Relaxed structures: amorphous Zr71Ta19Cu10

A learned potential made each cell by melting and quenching, and DFT then relaxed it at 0 K.

A cell of the glass, with its volume free (Cu10Ta18Zr69), relaxed in r2SCAN:
97
Lattice="12.7148 0 0 0 12.7148 0 0 0 12.7148" pbc="T T T"
Zr 0.301 4.354 0.122
Zr 4.512 11.047 0.326
Ta 1.644 12.38 0.266
Zr 3.637 7.61 0.354
Ta 6.803 3.652 0.497
Ta 8.204 6.159 0.799
Zr 6.659 8.723 0.866
Zr 6.843 0.425 1.243
Ta 9.793 8.589 1.227
Cu 2.264 2.689 1.271
Zr 9.648 3.134 1.3
Zr 0.184 7.833 1.391
Ta 9.833 0.154 1.591
Ta 5.513 5.744 1.699
Zr 12.017 10.867 1.914
Zr 0.006 1.367 2.039
Zr 2.53 5.409 2.339
Zr 10.723 5.853 2.346
Zr 2.467 10.052 2.272
Zr 3.633 0.442 2.372
Zr 4.91 2.997 2.605
Cu 0.138 3.946 2.665
Zr 8.552 10.802 3.149
Zr 5.65 10.959 3.152
Zr 7.765 4.483 3.368
Zr 7.975 7.635 3.428
Zr 4.835 7.956 3.393
Zr 7.887 1.504 3.903
Zr 10.845 8.611 3.94
Zr 10.636 3.096 4.071
Zr 2.158 3.004 4.223
Zr 1.554 12.44 4.187
Zr 10.839 12.584 4.215
Zr 2.1 7.669 4.301
Zr 4.593 4.855 4.701
Zr 0 5.723 4.744
Zr 0.242 10.144 5.029
Zr 3.726 10.376 5.242
Zr 4.208 0.981 5.263
Ta 9.976 6.061 5.325
Zr 0.004 1.769 5.554
Zr 6.648 9.367 5.801
Zr 6.829 12.172 5.933
Zr 6.85 6.067 6.01
Ta 8.873 3.966 6.304
Ta 4.408 7.504 6.436
Zr 9.644 10.568 6.351
Zr 9.549 1.212 6.551
Zr 2.311 5.123 6.703
Zr 11.653 7.947 6.801
Zr 6.539 2.774 6.891
Cu 3.853 3.015 6.935
Zr 11.669 4.052 7.1
Ta 8.768 7.979 7.106
Zr 1.973 8.31 7.224
Zr 2.116 11.643 7.28
Zr 11.898 12.198 7.267
Ta 4.61 9.989 7.98
Zr 4.826 0.326 8.069
Zr 1.821 1.718 8.079
Cu 0.295 6.067 8.095
Ta 4.852 5.122 8.338
Cu 0.037 9.946 8.275
Cu 7.573 0.694 8.597
Zr 6.273 7.751 8.733
Zr 7.531 10.5 8.664
Ta 7.476 5.129 8.758
Zr 10.081 6.199 8.789
Zr 9.212 2.897 9.064
Ta 10.351 9.305 9.101
Zr 11.873 1.857 9.389
Cu 2.332 9.816 9.405
Zr 9.871 12.144 9.613
Ta 3.79 2.712 9.745
Zr 1.492 4.53 9.81
Zr 3.323 7.183 9.787
Cu 11.616 4.607 10.072
Zr 0.18 7.836 10.084
Zr 0.393 11.937 10.137
Zr 6.432 2.953 10.311
Zr 3.239 12.319 10.372
Zr 5.145 9.566 10.766
Zr 6.336 12.443 10.789
Zr 8.475 7.992 10.975
Ta 1.484 1.973 11.287
Zr 6.034 6.087 11.329
Ta 8.774 4.599 11.35
Cu 11.084 2.969 11.695
Zr 8.746 1.367 11.766
Zr 11.479 9.955 11.828
Cu 1.53 6.483 12
Zr 1.865 9.645 11.988
Zr 10.925 6.596 12.052
Ta 11.579 0.403 12.201
Zr 3.651 4.463 12.188
Zr 4.404 1.557 12.444
Zr 8.584 10.993 12.366

A cell of the glass, with its volume free (Cu10Ta20Zr73), relaxed in r2SCAN:
103
Lattice="12.9751 0 0 0 12.9751 0 0 0 12.9751" pbc="T T T"
Cu 8.149 3.613 0.164
Zr 2.828 11.32 0.264
Zr 12.61 12.412 0.337
Zr 6.118 10.444 0.379
Cu 0.048 2.174 0.83
Zr 9.505 11.624 0.937
Zr 5.5 3.007 0.957
Ta 7.084 7.733 0.972
Cu 0.015 4.613 1.407
Cu 11.318 9.743 1.629
Ta 4.132 0.802 1.849
Zr 4.547 6.045 1.766
Zr 2.459 3.195 1.867
Zr 10.432 4.348 2.034
Zr 9.961 7.326 1.974
Zr 2.637 8.505 2.002
Zr 10.767 1.295 2.093
Ta 12.839 7.348 2.082
Zr 6.656 12.391 2.243
Zr 7.379 5.109 2.299
Ta 1.392 0.25 2.355
Zr 7.898 2.174 2.778
Zr 0.869 10.331 2.822
Ta 1.849 5.634 2.977
Zr 5.37 9.119 3.136
Zr 8.39 9.748 3.125
Ta 11.539 11.852 3.233
Ta 3.703 11.791 3.474
Zr 0.063 2.565 3.896
Ta 8.94 12.595 3.879
Zr 4.593 4.068 4.012
Zr 11.185 8.903 4.244
Ta 6.36 6.574 4.413
Zr 5.613 1.2 4.52
Ta 2.721 1.505 4.537
Zr 12.098 5.463 4.453
Ta 3.703 6.919 4.628
Zr 9.231 6.159 4.739
Zr 1.01 7.754 4.79
Zr 9.918 2.991 4.921
Zr 0.972 12.126 5.191
Zr 3.19 9.816 5.302
Ta 7.198 4.1 5.376
Zr 6.317 11.123 5.489
Zr 11.252 0.523 5.645
Cu 7.939 8.637 5.56
Zr 1.943 4.573 5.79
Zr 9.662 10.907 6.134
Zr 8.025 0.755 6.293
Ta 5.479 8.267 6.428
Ta 3.74 12.574 6.366
Zr 12.553 9.759 6.608
Zr 12.338 3.407 6.903
Zr 4.282 2.478 6.952
Zr 4.713 5.351 7.056
Zr 10.135 8.083 7.15
Zr 1.433 1.335 7.257
Ta 9.808 4.828 7.453
Zr 7.502 6.341 7.535
Zr 12.606 6.325 7.497
Zr 2.535 7.64 7.639
Ta 4.53 10.294 7.928
Zr 7.145 3.029 8.046
Zr 1.767 10.774 8.016
Zr 7.411 9.777 8.323
Zr 11.997 12.313 8.305
Zr 5.905 0.002 8.49
Zr 10.21 2.042 8.515
Ta 8.918 12.437 8.559
Ta 1.555 3.934 8.733
Zr 5.222 7.623 9.311
Cu 5.885 4.851 9.513
Zr 12.631 8.71 9.547
Zr 2.959 0.004 9.637
Zr 10.175 10.211 9.569
Zr 11.66 4.531 9.835
Zr 9.726 7.136 9.782
Zr 4.025 2.839 10.014
Cu 7.936 1.316 10.146
Zr 3.225 5.782 10.081
Cu 0.7 6.414 10.222
Zr 0.137 1.596 10.255
Zr 8.622 4.144 10.271
Zr 2.386 9.045 10.489
Zr 4.794 10.721 10.702
Ta 0.558 11.514 10.79
Zr 7.827 11.529 11.075
Zr 10.624 12.965 11.074
Ta 7.133 8.556 11.23
Cu 6.41 2.958 11.256
Zr 0.999 3.93 11.8
Zr 5.271 0.445 11.855
Zr 6.011 5.658 12.035
Zr 10.864 3.01 12.306
Cu 3.655 4.186 12.41
Zr 11.799 6.353 12.385
Zr 4.408 8.189 12.425
Zr 9.676 8.953 12.401
Zr 2.412 1.259 12.471
Zr 8.959 6.056 12.537
Zr 0.168 9.223 12.725
Zr 8.141 1.1 12.753
Zr 1.959 6.424 12.936

A cell of the glass, with its volume free (Cu10Ta18Zr69), relaxed in r2SCAN:
97
Lattice="12.7212 0 0 0 12.7212 0 0 0 12.7212" pbc="T T T"
Zr 1.756 6.896 0.235
Cu 4.744 11.297 0.151
Ta 7.917 11.728 0.207
Zr 2.893 0.834 0.313
Cu 7.463 2.321 0.273
Cu 6.07 7.773 0.319
Zr 4.833 3.019 0.4
Zr 8.346 8.708 0.534
Ta 4.478 5.77 0.656
Zr 7.43 5.208 0.832
Cu 12.595 4.431 1.163
Ta 3.988 8.815 1.193
Zr 10.358 6.616 1.281
Zr 9.991 3.581 1.402
Zr 0.128 11.897 1.368
Zr 9.859 0.677 1.723
Zr 5.849 0.439 1.817
Zr 10.265 10.438 1.853
Zr 2.355 4.022 1.966
Zr 1.193 9.175 2.24
Ta 6.316 10.213 2.204
Zr 3.109 11.616 2.292
Zr 0.625 1.564 2.747
Ta 7.592 2.553 2.782
Ta 3.182 6.69 2.86
Zr 6.233 7.29 2.978
Zr 0.225 6.428 3.073
Zr 5.305 4.351 3.257
Zr 3.677 1.736 3.515
Ta 8.51 5.017 3.591
Zr 8.881 8.544 3.689
Zr 8.105 11.987 3.709
Ta 4.051 9.292 3.847
Zr 11.84 3.967 3.95
Zr 11.455 12.312 4.219
Cu 10.561 6.526 4.365
Cu 6.177 1.489 4.542
Zr 11.844 9.153 4.618
Zr 9.547 2.179 4.755
Zr 1.721 11.066 4.768
Ta 1.852 7.876 5
Zr 4.768 11.947 5.008
Zr 2.159 4.38 5.097
Ta 1.628 1.266 5.533
Zr 4.752 6.578 5.545
Zr 6.623 9.501 5.532
Ta 7.618 6.706 5.746
Zr 7.023 3.651 5.888
Ta 9.789 4.715 6.188
Zr 9.513 10.479 6.231
Zr 12.632 6.107 6.335
Zr 7.472 0.186 6.496
Zr 4.14 2.198 6.533
Ta 3.842 9.465 6.594
Cu 10.085 0.378 6.715
Zr 11.949 2.67 6.719
Zr 10.129 7.634 6.915
Zr 12.55 11.933 6.91
Zr 0.862 9.207 7.269
Zr 2.751 6.633 7.595
Zr 2.857 12.058 7.78
Zr 5.019 4.582 8.088
Zr 9.049 2.617 8.25
Ta 1.248 1.47 8.303
Zr 5.528 7.712 8.267
Zr 5.626 11.211 8.355
Ta 6.215 1.649 8.479
Zr 1.522 4.305 8.532
Zr 8.017 5.604 8.464
Zr 7.998 8.994 8.619
Ta 10.955 5.277 8.656
Zr 10.999 9.738 8.954
Zr 11.165 0.337 9.187
Zr 3.213 9.363 9.506
Zr 8.236 12.07 9.457
Zr 0.673 7.406 9.744
Zr 3.723 2.086 9.766
Ta 0.56 10.846 9.79
Zr 11.959 2.974 9.936
Zr 3.66 5.582 10.506
Cu 3.638 11.885 10.558
Zr 6.459 3.595 10.654
Zr 9.877 7.357 10.684
Ta 1.265 0.481 10.849
Zr 6.82 6.671 10.855
Zr 9.353 4.485 11.133
Cu 9.115 9.962 11.097
Zr 6.173 9.864 11.185
Zr 5.897 0.486 11.26
Zr 9.121 1.433 11.336
Cu 4.108 7.932 11.476
Zr 12.148 5.541 11.577
Zr 1.863 3.454 11.713
Zr 11.029 11.767 11.757
Zr 2.079 10.31 12.224
Zr 11.965 8.847 12.288
Zr 12.086 1.936 12.631

A cell of the glass, with its volume free (Cu10Ta20Zr73), relaxed in r2SCAN:
103
Lattice="12.993 0 0 0 12.993 0 0 0 12.993" pbc="T T T"
Zr 4.846 0.7 0.023
Zr 12.556 3.4 0.063
Ta 3.541 5.311 0.344
Zr 6.723 11.153 0.403
Cu 2.585 8.312 0.91
Ta 0.797 6.127 1.016
Zr 1.979 0.214 1.111
Zr 5.495 8.151 1.062
Zr 10.342 1.606 1.281
Zr 7.508 2.326 1.263
Cu 4.419 2.908 1.583
Zr 8.606 6.659 1.566
Zr 6.041 4.983 1.701
Zr 10.879 4.594 2.116
Cu 11.271 7.381 2.125
Zr 11.464 11.783 2.106
Zr 0.313 8.96 2.217
Zr 9.276 9.527 2.401
Zr 3.41 10.543 2.355
Zr 1.833 3.924 2.498
Zr 8.325 12.623 2.492
Zr 12.911 1.656 2.746
Ta 5.423 12.776 2.839
Zr 3.083 6.676 2.948
Zr 3.354 1.437 3.529
Ta 0.982 11.685 3.531
Zr 6.516 10.312 3.672
Ta 6.282 2.199 3.789
Zr 6.361 7.08 3.844
Zr 8.102 4.543 3.889
Cu 4.324 8.781 4.071
Zr 0.314 6.547 4.245
Zr 9.194 1.859 4.327
Zr 10.302 6.483 4.481
Zr 4.754 4.35 4.598
Ta 1.847 9.123 4.641
Zr 11.79 3.724 4.849
Zr 11.787 9.523 4.766
Zr 11.581 0.049 4.941
Zr 9.133 11.397 4.942
Zr 3.744 11.631 5.094
Zr 8.506 8.521 5.328
Ta 6.548 0.117 5.613
Zr 1.227 1.066 5.559
Zr 1.867 4.066 5.656
Zr 3.112 6.826 6.06
Ta 0.917 11.251 6.208
Ta 6.934 3.02 6.439
Zr 5.596 8.831 6.362
Zr 4.232 1.85 6.5
Zr 7.054 6.015 6.756
Zr 9.172 0.808 7.064
Zr 9.58 4.441 7.067
Cu 3.073 9.504 7.197
Zr 12.621 5.61 7.275
Zr 10.404 7.619 7.425
Zr 0.402 8.74 7.389
Zr 7.481 11.124 7.397
Zr 11.912 2.425 7.528
Zr 10.65 10.674 7.528
Ta 4.425 4.636 7.577
Zr 4.312 12.104 7.917
Ta 12.442 12.828 7.885
Ta 1.978 0.875 8.285
Ta 6.722 0.831 8.486
Cu 1.674 11.292 8.542
Zr 1.748 3.667 8.669
Ta 2.092 6.553 8.8
Cu 5.413 9.948 8.827
Zr 4.946 7.165 8.947
Zr 7.691 8.303 8.868
Cu 9.229 2.61 9.301
Zr 6.88 4.064 9.318
Zr 10.251 0.032 9.745
Zr 4.442 1.933 9.772
Zr 2.748 9.527 9.926
Zr 11.262 4.232 9.97
Zr 9.273 6.312 10.049
Zr 12.514 7.633 9.967
Ta 10.117 9.324 10.041
Zr 0.125 1.67 10.32
Zr 12.513 11.005 10.264
Ta 3.885 4.732 10.391
Zr 7.849 11.203 10.364
Ta 5.194 12.077 10.629
Zr 2.278 12.632 10.98
Zr 1.024 5.229 11.213
Ta 5.694 9.162 11.272
Zr 7.661 1.215 11.401
Cu 10.472 1.938 11.59
Zr 3.376 7.403 11.599
Zr 6.323 6.199 11.757
Ta 5.71 3.384 12.067
Zr 8.265 8.591 12.168
Zr 2.532 2.728 12.318
Zr 8.909 4.169 12.329
Cu 0.658 8.056 12.28
Zr 11.164 6.258 12.475
Ta 12.392 0.139 12.56
Zr 3.82 10.626 12.648
Zr 9.723 11.965 12.568
Zr 11.178 9.296 12.829
Zr 0.894 10.655 12.975

A cell of the glass, with its volume free (Cu10Ta18Zr69), relaxed in r2SCAN:
97
Lattice="12.7219 0 0 0 12.7219 0 0 0 12.7219" pbc="T T T"
Zr 9.818 5.54 0.085
Ta 3.675 9.698 0.409
Zr 9.483 2.567 0.657
Zr 9.737 10.521 0.69
Ta 6.592 9.918 0.776
Zr 0.869 3.571 0.946
Zr 5.135 6.96 1.075
Zr 8.228 7.675 1.19
Ta 4.937 12.132 1.305
Zr 6.638 1.848 1.942
Zr 2.656 1.43 1.972
Zr 11.367 8.145 2.044
Ta 9.707 0.175 2.138
Zr 2.34 5.982 2.079
Zr 4.563 3.856 2.153
Ta 1.704 8.702 2.328
Zr 12.256 11.07 2.354
Zr 7.843 4.72 2.542
Zr 11.161 4.695 2.474
Ta 2.396 11.282 2.486
Zr 12.147 1.459 2.622
Zr 7.233 11.807 3.055
Zr 4.8 9.514 3.214
Cu 9.609 6.622 3.499
Zr 9.477 10.026 3.833
Zr 9.311 2.381 4.004
Zr 5.543 6.142 3.951
Ta 7.389 8.25 3.958
Zr 0.954 3.502 4.068
Zr 4.54 0.081 4.158
Zr 0.072 6.601 4.231
Cu 3.382 4.488 4.471
Zr 6.138 2.863 4.696
Zr 1.185 0.136 4.755
Zr 2.794 7.245 4.805
Zr 0.094 9.564 4.966
Zr 11.003 12.071 5.03
Zr 3.001 10.456 5.34
Zr 10.892 4.633 5.494
Zr 7.802 5.218 5.617
Zr 8.075 0.32 5.76
Zr 10.239 7.792 5.794
Zr 6.518 10.556 5.794
Zr 11.852 1.842 6.098
Zr 3.406 2.236 6.073
Zr 4.985 8.018 6.308
Cu 5.273 0.125 6.738
Ta 4.786 4.905 6.657
Zr 1.837 4.837 6.902
Zr 7.707 7.833 7.021
Cu 2.798 12.536 6.999
Zr 9.014 2.696 7.294
Zr 1.937 8.828 7.412
Zr 9.407 10.571 7.358
Zr 12.385 6.612 7.458
Cu 11.874 9.376 7.566
Zr 0.297 11.745 7.623
Zr 6.127 2.466 7.666
Cu 10.37 0.26 7.843
Cu 4.282 10.811 7.788
Ta 9.513 5.624 7.93
Zr 1.392 2.023 8.142
Zr 11.523 3.521 8.592
Zr 6.567 5.366 8.733
Zr 7.149 12.297 8.802
Zr 3.558 6.773 8.939
Ta 9.923 8.245 8.932
Zr 6.012 9.216 8.896
Zr 3.942 0.462 9.417
Zr 3.958 3.625 9.379
Cu 12.129 0.895 9.619
Zr 1.173 5.092 10.025
Zr 0.279 8.273 9.971
Ta 11.063 5.996 10.242
Zr 3.021 10.012 10.176
Zr 11.053 10.866 10.161
Zr 9.608 0.961 10.325
Zr 8.805 3.848 10.313
Ta 6.467 1.878 10.447
Cu 0.947 11.869 10.357
Zr 7.977 6.924 10.802
Zr 8.158 10.048 10.838
Cu 5.113 5.974 10.965
Zr 1.631 1.931 11.139
Ta 5.353 11.386 11.272
Ta 5.387 8.445 11.392
Zr 11.632 3.322 11.499
Ta 2.635 7.495 11.816
Ta 10.616 8.345 11.79
Zr 3.306 4.599 12.235
Ta 4.492 1.628 12.27
Ta 2.656 12.197 12.346
Zr 6.564 4.218 12.363
Zr 11.901 0.233 12.49
Zr 0.598 9.783 12.507
Zr 7.639 0.03 12.551
Zr 0.085 6.514 12.665

A cell of the glass, with its volume free (Cu10Ta20Zr73), relaxed in r2SCAN:
103
Lattice="12.9768 0 0 0 12.9768 0 0 0 12.9768" pbc="T T T"
Zr 5.772 1.807 0.063
Zr 12.266 9.538 0.099
Zr 10.184 5.164 0.187
Zr 0.842 2.988 0.462
Zr 2.206 8.308 0.618
Zr 8.26 0.087 0.732
Cu 4.265 9.845 0.757
Zr 12.766 6.205 0.943
Zr 11.556 12.484 1.183
Zr 11.021 2.531 1.304
Ta 2.585 5.4 1.312
Zr 5.499 4.555 1.398
Ta 1.402 0.079 1.515
Zr 9.612 10.436 1.771
Zr 4.403 12.399 2.056
Zr 8.292 3.731 2.237
Zr 8.22 7.099 2.275
Zr 4.821 7.315 2.26
Zr 6.52 9.947 2.259
Zr 3.33 2.335 2.371
Cu 6.549 1.334 2.617
Zr 0.677 10.462 2.729
Cu 10.799 5.498 2.793
Zr 11.261 8.124 3.112
Zr 9.542 0.989 3.287
Zr 1.514 7.347 3.327
Zr 0.783 4.184 3.438
Zr 3.429 9.764 3.485
Zr 12.817 1.2 3.648
Ta 7.629 12.045 3.64
Zr 3.618 5.134 4.02
Cu 6.625 5.623 3.989
Zr 5.845 3.186 4.261
Ta 8.72 9.272 4.291
Zr 11.028 11.306 4.283
Zr 10.768 3.449 4.372
Zr 2.346 12.644 4.395
Ta 5.066 0.686 4.887
Zr 6.155 8.041 4.972
Cu 0.255 9.176 5.041
Cu 8.272 3.834 5.123
Zr 9.213 6.401 5.096
Zr 5.576 10.969 5.292
Ta 2.954 2.471 5.366
Zr 12.564 6.17 5.563
Zr 7.966 1.298 5.945
Zr 2.926 7.96 5.923
Ta 10.799 8.801 6.069
Cu 2.132 10.505 6.11
Zr 10.998 0.805 6.195
Zr 0.157 3.12 6.31
Zr 8.702 11.115 6.391
Cu 1.03 0.642 6.627
Ta 2.284 5.108 6.587
Zr 5.024 5.777 6.664
Zr 12.613 11.382 7.047
Zr 3.574 12.785 7.203
Zr 5.347 2.631 7.272
Zr 8.08 8.214 7.348
Zr 10.364 3.402 7.515
Zr 7.689 4.82 7.553
Zr 0.282 8.286 7.787
Zr 4.983 9.403 7.774
Cu 2.331 2.37 8.017
Zr 10.652 6.493 7.956
Zr 6.541 12.644 7.98
Zr 0.408 5.146 8.746
Ta 2.999 7.229 8.695
Ta 2.178 10.204 8.779
Zr 9.718 12.485 8.834
Zr 12.348 1.333 8.857
Ta 8.16 2.12 8.923
Zr 10.537 9.451 8.976
Zr 3.645 4.512 9.267
Zr 5.93 6.908 9.429
Ta 1.785 12.926 9.561
Zr 7.248 10.367 9.825
Ta 4.377 11.713 9.759
Ta 12.71 11.01 9.94
Zr 4.533 1.507 10.071
Zr 9.216 4.686 10.107
Zr 8.525 7.684 10.388
Ta 1.535 2.709 10.536
Zr 6.27 3.912 10.456
Zr 1.085 8.462 10.751
Zr 4.128 9.143 10.836
Ta 7.474 0.321 10.862
Zr 11.919 3.868 11.048
Zr 11.434 7.075 10.965
Zr 10.214 1.382 11.207
Zr 1.455 5.562 11.448
Zr 10.084 11.1 11.587
Zr 12.926 0.469 11.736
Zr 4.296 6.35 11.933
Zr 2.02 11.076 12.104
Ta 3.62 3.556 12.22
Ta 2.893 0.875 12.42
Ta 8.374 2.868 12.377
Zr 5.466 11.795 12.374
Zr 7.487 5.758 12.598
Cu 7.799 10.512 12.554
Zr 6.42 8.364 12.744
Ta 9.545 8.225 12.97
